Relaxed structures from a DFT study of the reaction CH3* → CH3(g) (desorption of a radical) at a surface As adatom on otherwise clean GaAs(111)B-2×2

They can include metastable forms and reference structures, such as a clean host or a free molecule. Learned potentials proposed many of the starting structures, and made any amorphous part.

A slab (As48CGa36H21, net moment 1 μB), relaxed in r2SCAN+rVV10 with the first 45 atoms held:
106
Lattice="13.834 0 0 6.917 11.9806 0 0 0 27.5" pbc="T T F"
H 3.171 0.087 6
H 5.406 1.204 6
H 12.173 2.704 6
H 10.088 4.08 6
H 12.323 5.197 6
H 5.256 6.697 6
H 17.005 8.073 6
H 5.406 9.191 6
H 12.173 10.691 6
As 4.611 0 6.51
As 11.528 3.994 6.51
As 4.611 7.987 6.51
H 11.528 0 7.4
H 1.153 1.997 7.4
H 8.07 1.997 7.4
H 4.611 3.994 7.4
H 8.07 5.99 7.4
H 14.987 5.99 7.4
H 11.528 7.987 7.4
H 8.07 9.984 7.4
H 14.987 9.984 7.4
Ga 4.611 0 8.97
Ga 11.528 0 8.97
Ga 1.153 1.997 8.97
Ga 8.07 1.997 8.97
Ga 4.611 3.994 8.97
Ga 11.528 3.994 8.97
Ga 8.07 5.99 8.97
Ga 14.987 5.99 8.97
Ga 4.611 7.987 8.97
Ga 11.528 7.987 8.97
Ga 8.07 9.984 8.97
Ga 14.987 9.984 8.97
As 0 0 9.785
As 6.917 0 9.785
As 3.458 1.997 9.785
As 10.375 1.997 9.785
As 6.917 3.994 9.785
As 13.834 3.994 9.785
As 3.459 5.99 9.785
As 10.376 5.99 9.785
As 6.917 7.987 9.785
As 13.834 7.987 9.785
As 10.376 9.984 9.785
As 17.293 9.984 9.785
Ga 13.772 0.008 12.203
Ga 3.49 2.019 12.219
Ga 10.411 1.989 12.233
Ga 6.882 3.996 12.208
Ga 3.511 5.964 12.228
Ga 10.407 5.995 12.231
Ga 13.787 7.992 12.192
Ga 10.418 9.97 12.217
Ga 17.339 9.996 12.217
Ga 6.898 0.003 12.264
Ga 13.813 3.993 12.27
Ga 6.894 7.988 12.27
As 2.291 0.001 12.832
As 16.138 7.98 12.831
As 9.214 3.989 12.925
As 9.234 7.993 13.047
As 16.152 11.971 13.049
As 5.761 2.007 13.105
As 2.312 3.993 13.08
As 5.782 5.981 13.149
As 12.69 6.006 13.102
As 5.77 9.992 13.132
As 12.689 9.979 13.116
As 12.68 1.998 13.151
Ga 16.139 7.968 15.186
Ga 9.205 11.972 15.188
Ga 9.189 3.935 15.32
Ga 9.402 7.99 15.53
Ga 16.303 11.953 15.546
Ga 12.588 1.845 15.648
Ga 5.654 2.128 15.587
Ga 2.486 3.99 15.582
Ga 5.676 5.837 15.645
Ga 12.59 6.148 15.567
Ga 12.588 9.824 15.591
Ga 19.502 10.141 15.616
As 8.045 1.951 16.141
As 1.196 1.919 16.189
As 11.461 4.028 16.224
As 8.133 5.954 16.207
As 15.022 6.051 16.173
As 18.353 7.986 16.195
As 15.024 9.89 16.16
As 8.105 10.044 16.173
As 11.426 11.966 16.17
As 11.514 7.985 16.728
As 4.605 3.972 16.76
As 18.407 11.974 16.758
As 1.598 1.224 18.502
As 15.404 6.738 18.491
As 17.553 7.985 18.507
As 15.402 9.224 18.483
As 8.513 10.717 18.492
As 10.662 11.96 18.491
As 10.945 4.496 18.572
As 8.789 5.749 18.558
As 8.819 3.319 18.865
C 8.789 3.3 20.857
H 9.308 2.402 21.186
H 7.746 3.264 21.17
H 9.271 4.183 21.27

A slab (As48CGa36H21, net moment 1 μB), relaxed in r2SCAN+rVV10 with the first 45 atoms held:
106
Lattice="13.834 0 0 6.917 11.9806 0 0 0 27.5" pbc="T T F"
H 3.171 0.087 6
H 5.406 1.204 6
H 12.173 2.704 6
H 10.088 4.08 6
H 12.323 5.197 6
H 5.256 6.697 6
H 17.005 8.073 6
H 5.406 9.191 6
H 12.173 10.691 6
As 4.611 0 6.51
As 11.528 3.994 6.51
As 4.611 7.987 6.51
H 11.528 0 7.4
H 1.153 1.997 7.4
H 8.07 1.997 7.4
H 4.611 3.994 7.4
H 8.07 5.99 7.4
H 14.987 5.99 7.4
H 11.528 7.987 7.4
H 8.07 9.984 7.4
H 14.987 9.984 7.4
Ga 4.611 0 8.97
Ga 11.528 0 8.97
Ga 1.153 1.997 8.97
Ga 8.07 1.997 8.97
Ga 4.611 3.994 8.97
Ga 11.528 3.994 8.97
Ga 8.07 5.99 8.97
Ga 14.987 5.99 8.97
Ga 4.611 7.987 8.97
Ga 11.528 7.987 8.97
Ga 8.07 9.984 8.97
Ga 14.987 9.984 8.97
As 0 0 9.785
As 6.917 0 9.785
As 3.458 1.997 9.785
As 10.375 1.997 9.785
As 6.917 3.994 9.785
As 13.834 3.994 9.785
As 3.459 5.99 9.785
As 10.376 5.99 9.785
As 6.917 7.987 9.785
As 13.834 7.987 9.785
As 10.376 9.984 9.785
As 17.293 9.984 9.785
Ga 13.772 0.007 12.203
Ga 3.492 2.018 12.219
Ga 10.409 1.989 12.234
Ga 6.882 3.995 12.209
Ga 3.51 5.963 12.228
Ga 10.405 5.993 12.231
Ga 13.787 7.991 12.193
Ga 10.418 9.97 12.217
Ga 17.338 9.997 12.217
Ga 6.898 0.003 12.264
Ga 13.813 3.992 12.27
Ga 6.894 7.987 12.269
As 2.291 0.001 12.83
As 16.138 7.98 12.83
As 9.214 3.988 12.927
As 9.234 7.992 13.046
As 5.762 2.005 13.108
As 12.679 1.998 13.15
As 2.312 3.992 13.08
As 5.782 5.98 13.149
As 12.689 6.004 13.102
As 5.769 9.991 13.13
As 12.689 9.979 13.116
As 16.151 11.971 13.05
Ga 16.138 7.967 15.186
Ga 9.205 11.972 15.186
Ga 9.186 3.932 15.322
Ga 9.401 7.989 15.527
Ga 16.302 11.953 15.546
Ga 12.587 1.843 15.647
Ga 5.659 2.126 15.588
Ga 2.488 3.989 15.581
Ga 5.677 5.835 15.645
Ga 12.589 6.146 15.568
Ga 12.587 9.823 15.591
Ga 19.502 10.139 15.614
As 1.196 1.919 16.187
As 8.048 1.95 16.156
As 11.459 4.025 16.224
As 8.132 5.954 16.207
As 15.022 6.049 16.171
As 18.353 7.985 16.194
As 15.024 9.889 16.16
As 8.105 10.044 16.17
As 11.426 11.965 16.169
As 11.513 7.984 16.727
As 4.606 3.97 16.759
As 18.408 11.971 16.757
As 1.595 1.222 18.5
As 15.404 6.736 18.489
As 17.554 7.983 18.505
As 15.403 9.222 18.483
As 8.509 10.715 18.488
As 10.659 11.957 18.489
As 10.936 4.483 18.57
As 8.792 5.76 18.557
As 8.795 3.331 18.869
C 8.787 3.323 20.862
H 9.261 2.399 21.189
H 7.748 3.345 21.187
H 9.322 4.18 21.266
